Relaxed structures from a DFT study of the reaction PH3(g) → PH2* + H* (dissociative adsorption) at two neighbouring rebonded atoms at a step's foot (bare Ge and bare Ge) on otherwise H-covered Si(001)-2×1 with rebonded SB steps

They can include metastable forms and reference structures, such as a clean host or a free molecule. Learned potentials proposed many of the starting structures, and made any amorphous part.

A slab (Ge2H93PSi202), relaxed in r2SCAN+rVV10 with the first 128 atoms held:
298
Lattice="15.3748 0 0 0 30.7495 0 0 0 25" pbc="T T F"
H 1.922 0.789 6
H 5.766 0.789 6
H 9.609 0.789 6
H 13.453 0.789 6
H 1.922 3.055 6
H 5.766 3.055 6
H 9.609 3.055 6
H 13.453 3.055 6
H 1.922 4.633 6
H 5.766 4.633 6
H 9.609 4.633 6
H 13.453 4.633 6
H 1.922 6.899 6
H 5.766 6.899 6
H 9.609 6.899 6
H 13.453 6.899 6
H 1.922 8.476 6
H 5.766 8.476 6
H 9.609 8.476 6
H 13.453 8.476 6
H 1.922 10.742 6
H 5.766 10.742 6
H 9.609 10.742 6
H 13.453 10.742 6
H 1.922 12.32 6
H 5.766 12.32 6
H 9.609 12.32 6
H 13.453 12.32 6
H 1.922 14.586 6
H 5.766 14.586 6
H 9.609 14.586 6
H 13.453 14.586 6
H 1.922 16.164 6
H 5.766 16.164 6
H 9.609 16.164 6
H 13.453 16.164 6
H 1.922 18.43 6
H 5.766 18.43 6
H 9.609 18.43 6
H 13.453 18.43 6
H 1.922 20.007 6
H 5.766 20.007 6
H 9.609 20.007 6
H 13.453 20.007 6
H 1.922 22.273 6
H 5.766 22.273 6
H 9.609 22.273 6
H 13.453 22.273 6
H 1.922 23.851 6
H 5.766 23.851 6
H 9.609 23.851 6
H 13.453 23.851 6
H 1.922 26.117 6
H 5.766 26.117 6
H 9.609 26.117 6
H 13.453 26.117 6
H 1.922 27.695 6
H 5.766 27.695 6
H 9.609 27.695 6
H 13.453 27.695 6
H 1.922 29.961 6
H 5.766 29.961 6
H 9.609 29.961 6
H 13.453 29.961 6
Si 1.922 1.922 6.968
Si 5.766 1.922 6.968
Si 9.609 1.922 6.968
Si 13.453 1.922 6.968
Si 1.922 5.766 6.968
Si 5.766 5.766 6.968
Si 9.609 5.766 6.968
Si 13.453 5.766 6.968
Si 1.922 9.609 6.968
Si 5.766 9.609 6.968
Si 9.609 9.609 6.968
Si 13.453 9.609 6.968
Si 1.922 13.453 6.968
Si 5.766 13.453 6.968
Si 9.609 13.453 6.968
Si 13.453 13.453 6.968
Si 1.922 17.297 6.968
Si 5.766 17.297 6.968
Si 9.609 17.297 6.968
Si 13.453 17.297 6.968
Si 1.922 21.14 6.968
Si 5.766 21.14 6.968
Si 9.609 21.14 6.968
Si 13.453 21.14 6.968
Si 1.922 24.984 6.968
Si 5.766 24.984 6.968
Si 9.609 24.984 6.968
Si 13.453 24.984 6.968
Si 1.922 28.828 6.968
Si 5.766 28.828 6.968
Si 9.609 28.828 6.968
Si 13.453 28.828 6.968
Si 0 1.922 8.327
Si 3.844 1.922 8.327
Si 7.687 1.922 8.327
Si 11.531 1.922 8.327
Si 0 5.766 8.327
Si 3.844 5.766 8.327
Si 7.687 5.766 8.327
Si 11.531 5.766 8.327
Si 0 9.609 8.327
Si 3.844 9.609 8.327
Si 7.687 9.609 8.327
Si 11.531 9.609 8.327
Si 0 13.453 8.327
Si 3.844 13.453 8.327
Si 7.687 13.453 8.327
Si 11.531 13.453 8.327
Si 0 17.297 8.327
Si 3.844 17.297 8.327
Si 7.687 17.297 8.327
Si 11.531 17.297 8.327
Si 0 21.14 8.327
Si 3.844 21.14 8.327
Si 7.687 21.14 8.327
Si 11.531 21.14 8.327
Si 0 24.984 8.327
Si 3.844 24.984 8.327
Si 7.687 24.984 8.327
Si 11.531 24.984 8.327
Si 0 28.828 8.327
Si 3.844 28.828 8.327
Si 7.687 28.828 8.327
Si 11.531 28.828 8.327
Si -0.001 3.844 9.629
Si 3.842 3.843 9.63
Si 7.689 3.843 9.629
Si 11.532 3.843 9.629
Si 3.854 11.527 9.615
Si 7.684 11.526 9.623
Si 11.563 11.529 9.616
Si 15.337 11.527 9.624
Si 3.863 26.911 9.616
Si 7.668 26.911 9.615
Si 11.551 26.911 9.615
Si 15.355 26.911 9.615
Si 3.865 15.38 9.669
Si 7.667 15.379 9.67
Si 11.56 15.38 9.67
Si 15.345 15.379 9.67
Si 3.876 19.219 9.711
Si 7.655 19.219 9.71
Si 11.565 19.219 9.709
Si 15.342 19.219 9.709
Si 3.868 23.057 9.669
Si 7.662 23.057 9.668
Si 11.556 23.057 9.668
Si 15.35 23.057 9.668
Si 3.833 7.714 9.787
Si 7.693 7.717 9.789
Si 11.545 7.714 9.791
Si 15.364 7.717 9.795
Si 3.846 30.719 9.795
Si 7.686 30.719 9.794
Si 11.533 30.719 9.794
Si 15.372 30.719 9.794
Si 1.92 3.842 10.944
Si 5.765 3.837 10.942
Si 9.61 3.842 10.943
Si 13.453 3.845 10.945
Si 1.912 11.496 10.867
Si 9.63 11.497 10.88
Si 5.766 11.584 10.949
Si 1.922 26.939 10.869
Si 9.609 26.941 10.868
Si 13.442 11.563 10.989
Si 1.918 15.378 10.953
Si 9.614 15.376 10.957
Si 1.921 19.217 11.006
Si 9.61 19.221 11.003
Si 1.922 23.056 10.953
Si 9.61 23.058 10.951
Si 5.765 26.857 10.957
Si 13.453 26.858 10.957
Si 5.765 15.432 11.069
Si 13.451 15.413 11.082
Si 5.765 23.01 11.072
Si 13.453 23.01 11.072
Si 1.916 7.757 11.231
Si 5.759 7.752 11.22
Si 9.617 7.76 11.221
Si 5.765 19.22 11.173
Si 13.454 19.218 11.172
Si 1.921 30.678 11.234
Si 5.766 30.658 11.245
Si 9.609 30.679 11.234
Si 13.453 30.659 11.245
Si 13.456 7.801 11.257
Si 1.907 13.39 12.162
Si 9.656 13.394 12.18
Si 1.922 25.043 12.161
Si 9.61 25.045 12.16
Si 5.751 13.474 12.338
Si 1.919 17.267 12.304
Si 9.616 17.273 12.301
Si 1.921 21.167 12.304
Si 9.61 21.171 12.302
Si 5.766 24.967 12.338
Si 13.453 24.967 12.337
Si 1.92 2.008 12.428
Si 5.765 2.001 12.428
Si 9.611 2.01 12.429
Si 13.453 2.003 12.425
Si 1.917 5.678 12.427
Si 5.761 5.676 12.424
Si 9.617 5.682 12.419
Si 13.454 5.693 12.418
Si 13.423 13.461 12.361
Si 1.899 9.846 12.523
Si 5.691 9.845 12.521
Si 9.805 9.829 12.508
Si 1.922 28.587 12.525
Si 9.609 28.589 12.525
Si 13.384 9.879 12.6
Si 5.764 17.275 12.557
Si 13.452 17.271 12.55
Si 5.765 21.166 12.556
Si 13.453 21.165 12.554
Si 5.765 28.557 12.559
Si 13.453 28.558 12.559
Ge 7.754 10.665 13.518
Si 7.759 13.234 13.545
Si 3.843 2.635 13.641
Si 7.687 2.639 13.642
Si 11.534 2.64 13.641
Si 15.372 2.639 13.641
Si 3.84 5.045 13.639
Si 15.368 5.05 13.639
Si 7.691 5.052 13.628
Si 11.538 5.051 13.636
Si 0.047 13.12 13.566
Si 3.769 13.138 13.568
Si 11.469 13.095 13.637
Si 0.062 25.303 13.567
Si 3.781 25.303 13.567
Si 7.75 25.307 13.566
Si 11.469 25.307 13.566
Si 3.791 10.64 13.733
Si 15.369 10.613 13.727
Si 0.024 27.802 13.736
Si 3.82 27.802 13.736
Si 7.712 27.804 13.736
Si 11.508 27.804 13.735
Si 0.112 17.178 13.803
Si 3.725 17.181 13.803
Si 7.806 17.207 13.798
Si 11.419 17.197 13.804
Si 0.115 21.256 13.803
Si 3.728 21.256 13.803
Si 7.804 21.266 13.801
Si 11.417 21.266 13.802
Ge 11.529 10.47 14.181
Si 0.701 15.059 14.895
Si 3.121 15.071 14.903
Si 8.431 15.123 14.918
Si 10.85 15.084 14.89
Si 0.711 23.369 14.9
Si 3.132 23.369 14.9
Si 8.4 23.376 14.9
Si 10.821 23.376 14.899
H -0.001 2.113 15.039
H 3.844 2.112 15.041
H 7.687 2.124 15.044
H 11.532 2.116 15.04
H 3.845 5.573 15.038
H 7.687 5.585 15.028
H 11.531 5.576 15.035
H 15.373 5.575 15.037
Si 0.712 19.216 14.979
Si 3.127 19.219 14.98
Si 8.407 19.237 14.981
Si 10.821 19.232 14.978
H 0.05 10.136 15.142
H 3.812 10.135 15.141
H 0.04 28.294 15.146
H 3.804 28.294 15.146
H 7.727 28.295 15.145
H 11.492 28.296 15.145
P 7.878 9.775 15.728
H 7.946 8.372 15.822
H 0.225 15.068 16.312
H 3.611 15.066 16.315
H 7.92 15.097 16.322
H 11.307 15.118 16.314
H 0.227 23.369 16.313
H 3.616 23.37 16.314
H 7.915 23.374 16.313
H 11.305 23.375 16.313
H 0.221 19.219 16.39
H 3.621 19.218 16.39
H 7.909 19.23 16.389
H 11.313 19.233 16.389
H 9.02 10.163 16.452
H 6.84 10.064 16.635

A slab (Ge2H93PSi202), relaxed in r2SCAN+rVV10 with the first 128 atoms held:
298
Lattice="15.3748 0 0 0 30.7495 0 0 0 25" pbc="T T F"
H 1.922 0.789 6
H 5.766 0.789 6
H 9.609 0.789 6
H 13.453 0.789 6
H 1.922 3.055 6
H 5.766 3.055 6
H 9.609 3.055 6
H 13.453 3.055 6
H 1.922 4.633 6
H 5.766 4.633 6
H 9.609 4.633 6
H 13.453 4.633 6
H 1.922 6.899 6
H 5.766 6.899 6
H 9.609 6.899 6
H 13.453 6.899 6
H 1.922 8.476 6
H 5.766 8.476 6
H 9.609 8.476 6
H 13.453 8.476 6
H 1.922 10.742 6
H 5.766 10.742 6
H 9.609 10.742 6
H 13.453 10.742 6
H 1.922 12.32 6
H 5.766 12.32 6
H 9.609 12.32 6
H 13.453 12.32 6
H 1.922 14.586 6
H 5.766 14.586 6
H 9.609 14.586 6
H 13.453 14.586 6
H 1.922 16.164 6
H 5.766 16.164 6
H 9.609 16.164 6
H 13.453 16.164 6
H 1.922 18.43 6
H 5.766 18.43 6
H 9.609 18.43 6
H 13.453 18.43 6
H 1.922 20.007 6
H 5.766 20.007 6
H 9.609 20.007 6
H 13.453 20.007 6
H 1.922 22.273 6
H 5.766 22.273 6
H 9.609 22.273 6
H 13.453 22.273 6
H 1.922 23.851 6
H 5.766 23.851 6
H 9.609 23.851 6
H 13.453 23.851 6
H 1.922 26.117 6
H 5.766 26.117 6
H 9.609 26.117 6
H 13.453 26.117 6
H 1.922 27.695 6
H 5.766 27.695 6
H 9.609 27.695 6
H 13.453 27.695 6
H 1.922 29.961 6
H 5.766 29.961 6
H 9.609 29.961 6
H 13.453 29.961 6
Si 1.922 1.922 6.968
Si 5.766 1.922 6.968
Si 9.609 1.922 6.968
Si 13.453 1.922 6.968
Si 1.922 5.766 6.968
Si 5.766 5.766 6.968
Si 9.609 5.766 6.968
Si 13.453 5.766 6.968
Si 1.922 9.609 6.968
Si 5.766 9.609 6.968
Si 9.609 9.609 6.968
Si 13.453 9.609 6.968
Si 1.922 13.453 6.968
Si 5.766 13.453 6.968
Si 9.609 13.453 6.968
Si 13.453 13.453 6.968
Si 1.922 17.297 6.968
Si 5.766 17.297 6.968
Si 9.609 17.297 6.968
Si 13.453 17.297 6.968
Si 1.922 21.14 6.968
Si 5.766 21.14 6.968
Si 9.609 21.14 6.968
Si 13.453 21.14 6.968
Si 1.922 24.984 6.968
Si 5.766 24.984 6.968
Si 9.609 24.984 6.968
Si 13.453 24.984 6.968
Si 1.922 28.828 6.968
Si 5.766 28.828 6.968
Si 9.609 28.828 6.968
Si 13.453 28.828 6.968
Si 0 1.922 8.327
Si 3.844 1.922 8.327
Si 7.687 1.922 8.327
Si 11.531 1.922 8.327
Si 0 5.766 8.327
Si 3.844 5.766 8.327
Si 7.687 5.766 8.327
Si 11.531 5.766 8.327
Si 0 9.609 8.327
Si 3.844 9.609 8.327
Si 7.687 9.609 8.327
Si 11.531 9.609 8.327
Si 0 13.453 8.327
Si 3.844 13.453 8.327
Si 7.687 13.453 8.327
Si 11.531 13.453 8.327
Si 0 17.297 8.327
Si 3.844 17.297 8.327
Si 7.687 17.297 8.327
Si 11.531 17.297 8.327
Si 0 21.14 8.327
Si 3.844 21.14 8.327
Si 7.687 21.14 8.327
Si 11.531 21.14 8.327
Si 0 24.984 8.327
Si 3.844 24.984 8.327
Si 7.687 24.984 8.327
Si 11.531 24.984 8.327
Si 0 28.828 8.327
Si 3.844 28.828 8.327
Si 7.687 28.828 8.327
Si 11.531 28.828 8.327
Si 0.002 3.843 9.63
Si 3.845 3.844 9.629
Si 7.686 3.843 9.629
Si 11.53 3.843 9.629
Si 3.882 11.527 9.624
Si 7.656 11.529 9.616
Si 11.534 11.526 9.622
Si 15.364 11.527 9.615
Si 3.863 26.911 9.615
Si 7.668 26.911 9.615
Si 11.551 26.911 9.615
Si 15.355 26.911 9.616
Si 3.874 15.379 9.67
Si 7.659 15.38 9.67
Si 11.551 15.379 9.67
Si 15.354 15.38 9.669
Si 3.877 19.219 9.709
Si 7.653 19.219 9.709
Si 11.564 19.219 9.71
Si 15.343 19.218 9.711
Si 3.868 23.057 9.668
Si 7.662 23.057 9.668
Si 11.556 23.057 9.668
Si 15.35 23.057 9.669
Si 0.01 7.714 9.787
Si 3.854 7.717 9.795
Si 7.673 7.714 9.791
Si 11.526 7.717 9.789
Si 3.846 30.719 9.794
Si 7.685 30.719 9.794
Si 11.533 30.719 9.795
Si 15.373 30.719 9.795
Si 1.924 3.843 10.944
Si 5.766 3.846 10.946
Si 9.608 3.841 10.943
Si 13.453 3.838 10.942
Si 1.932 11.496 10.867
Si 9.589 11.497 10.879
Si 13.451 11.584 10.949
Si 1.922 26.939 10.869
Si 9.609 26.941 10.868
Si 5.777 11.563 10.989
Si 1.926 15.378 10.953
Si 9.605 15.376 10.956
Si 1.923 19.217 11.006
Si 9.608 19.22 11.004
Si 1.922 23.055 10.953
Si 9.609 23.058 10.951
Si 5.765 26.858 10.957
Si 13.453 26.857 10.957
Si 5.767 15.413 11.082
Si 13.453 15.432 11.069
Si 5.765 23.01 11.072
Si 13.453 23.009 11.072
Si 1.928 7.757 11.231
Si 9.601 7.76 11.22
Si 13.459 7.754 11.221
Si 5.764 19.218 11.172
Si 13.453 19.219 11.173
Si 1.922 30.678 11.234
Si 5.766 30.659 11.245
Si 9.609 30.679 11.234
Si 13.453 30.658 11.245
Si 5.763 7.801 11.259
Si 1.936 13.39 12.162
Si 9.562 13.394 12.178
Si 1.922 25.043 12.161
Si 9.609 25.044 12.16
Si 13.467 13.473 12.338
Si 1.925 17.267 12.304
Si 9.603 17.272 12.301
Si 1.922 21.167 12.304
Si 9.608 21.171 12.302
Si 5.766 24.967 12.337
Si 13.453 24.967 12.338
Si 1.924 2.009 12.429
Si 5.766 2.004 12.426
Si 9.607 2.01 12.429
Si 13.453 2.002 12.429
Si 1.926 5.678 12.427
Si 5.765 5.694 12.418
Si 9.602 5.682 12.417
Si 13.457 5.677 12.423
Si 5.795 13.461 12.36
Si 1.946 9.846 12.523
Si 9.415 9.829 12.506
Si 13.525 9.849 12.522
Si 1.922 28.587 12.525
Si 9.609 28.589 12.525
Si 5.837 9.88 12.603
Si 5.767 17.271 12.551
Si 13.454 17.274 12.557
Si 5.765 21.165 12.554
Si 13.453 21.166 12.556
Si 5.765 28.558 12.559
Si 13.453 28.557 12.56
Ge 11.46 10.663 13.528
Si 11.457 13.229 13.543
Si 0 2.636 13.642
Si 3.847 2.639 13.642
Si 7.685 2.641 13.642
Si 11.531 2.64 13.642
Si 0.003 5.047 13.639
Si 3.851 5.05 13.639
Si 7.682 5.053 13.636
Si 11.527 5.052 13.628
Si 0.074 13.138 13.568
Si 3.796 13.12 13.567
Si 7.749 13.094 13.635
Si 0.063 25.303 13.567
Si 3.782 25.303 13.567
Si 7.749 25.307 13.566
Si 11.469 25.306 13.566
Si 0.054 10.64 13.732
Si 3.85 10.614 13.728
Si 0.024 27.801 13.736
Si 3.82 27.802 13.736
Si 7.711 27.804 13.736
Si 11.507 27.803 13.736
Si 0.118 17.181 13.803
Si 3.732 17.178 13.803
Si 7.799 17.195 13.805
Si 11.412 17.203 13.798
Si 0.116 21.256 13.803
Si 3.729 21.255 13.803
Si 7.802 21.265 13.802
Si 11.415 21.265 13.801
Ge 7.697 10.473 14.181
Si 0.722 15.071 14.902
Si 3.143 15.059 14.896
Si 8.368 15.081 14.89
Si 10.787 15.116 14.917
Si 0.712 23.369 14.9
Si 3.133 23.369 14.9
Si 8.398 23.375 14.899
Si 10.819 23.375 14.9
H 0 2.113 15.041
H 3.845 2.113 15.04
H 7.687 2.116 15.04
H 11.531 2.124 15.044
H 3.846 5.576 15.038
H 7.691 5.58 15.034
H 11.53 5.588 15.027
H 15.371 5.576 15.037
Si 0.717 19.219 14.98
Si 3.131 19.216 14.979
Si 8.397 19.231 14.978
Si 10.812 19.234 14.981
H 0.03 10.134 15.14
H 3.793 10.137 15.143
H 0.04 28.293 15.146
H 3.804 28.293 15.146
H 7.727 28.296 15.145
H 11.491 28.295 15.145
P 11.34 9.75 15.757
H 10.168 9.015 16.011
H 12.35 8.838 16.118
H 0.233 15.066 16.315
H 3.618 15.069 16.312
H 7.911 15.115 16.314
H 11.3 15.092 16.321
H 0.228 23.369 16.314
H 3.616 23.369 16.313
H 7.913 23.374 16.313
H 11.304 23.373 16.313
H 0.223 19.218 16.39
H 3.623 19.219 16.39
H 7.906 19.231 16.389
H 11.31 19.228 16.389
H 11.36 10.618 16.865

A slab (Ge2H93PSi202), relaxed in r2SCAN+rVV10 with the first 128 atoms held:
298
Lattice="15.3748 0 0 0 30.7495 0 0 0 25" pbc="T T F"
H 1.922 0.789 6
H 5.766 0.789 6
H 9.609 0.789 6
H 13.453 0.789 6
H 1.922 3.055 6
H 5.766 3.055 6
H 9.609 3.055 6
H 13.453 3.055 6
H 1.922 4.633 6
H 5.766 4.633 6
H 9.609 4.633 6
H 13.453 4.633 6
H 1.922 6.899 6
H 5.766 6.899 6
H 9.609 6.899 6
H 13.453 6.899 6
H 1.922 8.476 6
H 5.766 8.476 6
H 9.609 8.476 6
H 13.453 8.476 6
H 1.922 10.742 6
H 5.766 10.742 6
H 9.609 10.742 6
H 13.453 10.742 6
H 1.922 12.32 6
H 5.766 12.32 6
H 9.609 12.32 6
H 13.453 12.32 6
H 1.922 14.586 6
H 5.766 14.586 6
H 9.609 14.586 6
H 13.453 14.586 6
H 1.922 16.164 6
H 5.766 16.164 6
H 9.609 16.164 6
H 13.453 16.164 6
H 1.922 18.43 6
H 5.766 18.43 6
H 9.609 18.43 6
H 13.453 18.43 6
H 1.922 20.007 6
H 5.766 20.007 6
H 9.609 20.007 6
H 13.453 20.007 6
H 1.922 22.273 6
H 5.766 22.273 6
H 9.609 22.273 6
H 13.453 22.273 6
H 1.922 23.851 6
H 5.766 23.851 6
H 9.609 23.851 6
H 13.453 23.851 6
H 1.922 26.117 6
H 5.766 26.117 6
H 9.609 26.117 6
H 13.453 26.117 6
H 1.922 27.695 6
H 5.766 27.695 6
H 9.609 27.695 6
H 13.453 27.695 6
H 1.922 29.961 6
H 5.766 29.961 6
H 9.609 29.961 6
H 13.453 29.961 6
Si 1.922 1.922 6.968
Si 5.766 1.922 6.968
Si 9.609 1.922 6.968
Si 13.453 1.922 6.968
Si 1.922 5.766 6.968
Si 5.766 5.766 6.968
Si 9.609 5.766 6.968
Si 13.453 5.766 6.968
Si 1.922 9.609 6.968
Si 5.766 9.609 6.968
Si 9.609 9.609 6.968
Si 13.453 9.609 6.968
Si 1.922 13.453 6.968
Si 5.766 13.453 6.968
Si 9.609 13.453 6.968
Si 13.453 13.453 6.968
Si 1.922 17.297 6.968
Si 5.766 17.297 6.968
Si 9.609 17.297 6.968
Si 13.453 17.297 6.968
Si 1.922 21.14 6.968
Si 5.766 21.14 6.968
Si 9.609 21.14 6.968
Si 13.453 21.14 6.968
Si 1.922 24.984 6.968
Si 5.766 24.984 6.968
Si 9.609 24.984 6.968
Si 13.453 24.984 6.968
Si 1.922 28.828 6.968
Si 5.766 28.828 6.968
Si 9.609 28.828 6.968
Si 13.453 28.828 6.968
Si 0 1.922 8.327
Si 3.844 1.922 8.327
Si 7.687 1.922 8.327
Si 11.531 1.922 8.327
Si 0 5.766 8.327
Si 3.844 5.766 8.327
Si 7.687 5.766 8.327
Si 11.531 5.766 8.327
Si 0 9.609 8.327
Si 3.844 9.609 8.327
Si 7.687 9.609 8.327
Si 11.531 9.609 8.327
Si 0 13.453 8.327
Si 3.844 13.453 8.327
Si 7.687 13.453 8.327
Si 11.531 13.453 8.327
Si 0 17.297 8.327
Si 3.844 17.297 8.327
Si 7.687 17.297 8.327
Si 11.531 17.297 8.327
Si 0 21.14 8.327
Si 3.844 21.14 8.327
Si 7.687 21.14 8.327
Si 11.531 21.14 8.327
Si 0 24.984 8.327
Si 3.844 24.984 8.327
Si 7.687 24.984 8.327
Si 11.531 24.984 8.327
Si 0 28.828 8.327
Si 3.844 28.828 8.327
Si 7.687 28.828 8.327
Si 11.531 28.828 8.327
Si 0.002 3.843 9.63
Si 3.844 3.844 9.629
Si 7.685 3.843 9.629
Si 11.53 3.843 9.63
Si 3.881 11.528 9.621
Si 7.663 11.525 9.626
Si 11.534 11.527 9.621
Si 15.365 11.526 9.616
Si 3.863 26.911 9.615
Si 7.668 26.911 9.615
Si 11.551 26.911 9.615
Si 15.355 26.911 9.616
Si 3.873 15.38 9.669
Si 7.658 15.382 9.67
Si 11.553 15.38 9.67
Si 15.355 15.382 9.668
Si 3.876 19.219 9.709
Si 7.653 19.22 9.709
Si 11.564 19.219 9.71
Si 15.343 19.219 9.711
Si 3.868 23.057 9.668
Si 7.662 23.057 9.668
Si 11.556 23.057 9.668
Si 15.35 23.057 9.669
Si 0.011 7.712 9.785
Si 3.851 7.716 9.794
Si 7.67 7.712 9.789
Si 11.526 7.716 9.788
Si 3.846 30.719 9.794
Si 7.685 30.719 9.794
Si 11.533 30.719 9.795
Si 15.373 30.719 9.795
Si 1.923 3.843 10.944
Si 5.765 3.845 10.946
Si 9.607 3.839 10.943
Si 13.453 3.838 10.942
Si 1.933 11.496 10.868
Si 9.605 11.501 10.904
Si 13.445 11.593 10.949
Si 1.922 26.94 10.869
Si 9.609 26.942 10.868
Si 5.775 11.566 10.985
Si 1.926 15.38 10.953
Si 9.606 15.385 10.955
Si 1.923 19.219 11.006
Si 9.608 19.224 11.003
Si 1.922 23.056 10.953
Si 9.609 23.06 10.951
Si 5.765 26.858 10.957
Si 13.453 26.858 10.957
Si 5.766 15.417 11.081
Si 13.455 15.441 11.066
Si 5.765 23.011 11.072
Si 13.453 23.011 11.072
Si 9.6 7.745 11.216
Si 13.46 7.749 11.216
Si 1.926 7.756 11.232
Si 5.764 19.22 11.172
Si 13.453 19.223 11.173
Si 1.922 30.679 11.234
Si 5.765 30.66 11.245
Si 9.609 30.679 11.234
Si 13.453 30.658 11.245
Si 5.759 7.797 11.255
Si 1.936 13.392 12.16
Si 9.565 13.411 12.187
Si 1.922 25.043 12.161
Si 9.609 25.046 12.16
Si 13.468 13.486 12.336
Si 1.924 17.269 12.304
Si 9.603 17.279 12.302
Si 1.922 21.168 12.304
Si 9.608 21.174 12.302
Si 5.765 24.968 12.337
Si 13.453 24.968 12.338
Si 1.923 2.009 12.429
Si 5.765 2.004 12.426
Si 9.607 2.009 12.429
Si 13.453 2.001 12.428
Si 1.924 5.677 12.428
Si 5.764 5.692 12.419
Si 9.602 5.675 12.422
Si 13.456 5.676 12.426
Si 5.792 13.464 12.357
Si 1.935 9.846 12.523
Si 9.409 9.798 12.525
Si 13.519 9.837 12.516
Si 1.922 28.588 12.525
Si 9.609 28.59 12.524
Si 5.817 9.878 12.59
Si 5.766 17.274 12.551
Si 13.455 17.279 12.558
Si 5.765 21.167 12.554
Si 13.453 21.169 12.556
Si 5.765 28.559 12.558
Si 13.453 28.558 12.559
Ge 11.446 10.692 13.429
Si 11.464 13.251 13.547
Si 0 2.636 13.642
Si 3.846 2.639 13.642
Si 7.684 2.64 13.642
Si 11.531 2.638 13.64
Si 0.003 5.047 13.641
Si 11.528 5.05 13.634
Si 3.849 5.05 13.64
Si 7.68 5.052 13.639
Si 0.074 13.142 13.566
Si 3.795 13.121 13.567
Si 7.747 13.115 13.633
Si 0.063 25.304 13.567
Si 3.781 25.304 13.567
Si 7.749 25.309 13.566
Si 11.469 25.308 13.566
Si 0.042 10.646 13.728
Si 3.84 10.615 13.727
Si 0.024 27.802 13.736
Si 3.82 27.803 13.736
Si 7.711 27.805 13.735
Si 11.507 27.805 13.736
Si 0.119 17.183 13.804
Si 3.731 17.179 13.803
Si 7.799 17.203 13.805
Si 11.412 17.211 13.799
Si 0.116 21.258 13.804
Si 3.729 21.257 13.803
Si 7.802 21.269 13.802
Si 11.415 21.269 13.801
Ge 7.676 10.488 14.154
Si 0.721 15.072 14.903
Si 3.142 15.06 14.896
Si 8.369 15.094 14.897
Si 10.788 15.131 14.924
Si 0.712 23.371 14.901
Si 3.133 23.37 14.9
Si 8.398 23.379 14.9
Si 10.818 23.379 14.901
H -0.001 2.112 15.04
H 3.844 2.113 15.039
H 7.686 2.114 15.04
H 11.531 2.12 15.041
H 3.845 5.576 15.038
H 7.688 5.58 15.036
H 11.53 5.579 15.032
H 15.372 5.576 15.039
Si 0.717 19.221 14.981
Si 3.131 19.218 14.979
Si 8.397 19.238 14.979
Si 10.811 19.241 14.982
H 0.013 10.139 15.133
H 3.793 10.137 15.141
H 0.04 28.294 15.146
H 3.804 28.294 15.146
H 7.727 28.297 15.145
H 11.491 28.296 15.145
H 11.56 8.508 15.318
H 10.089 9.922 15.81
H 12.143 10.432 15.901
H 0.231 15.066 16.315
H 3.619 15.068 16.312
H 7.906 15.124 16.318
H 11.305 15.104 16.325
H 0.228 23.37 16.314
H 3.617 23.37 16.314
H 7.912 23.376 16.313
H 11.304 23.376 16.313
P 11.286 9.402 16.387
H 0.222 19.219 16.391
H 3.623 19.22 16.39
H 7.904 19.236 16.389
H 11.31 19.233 16.39
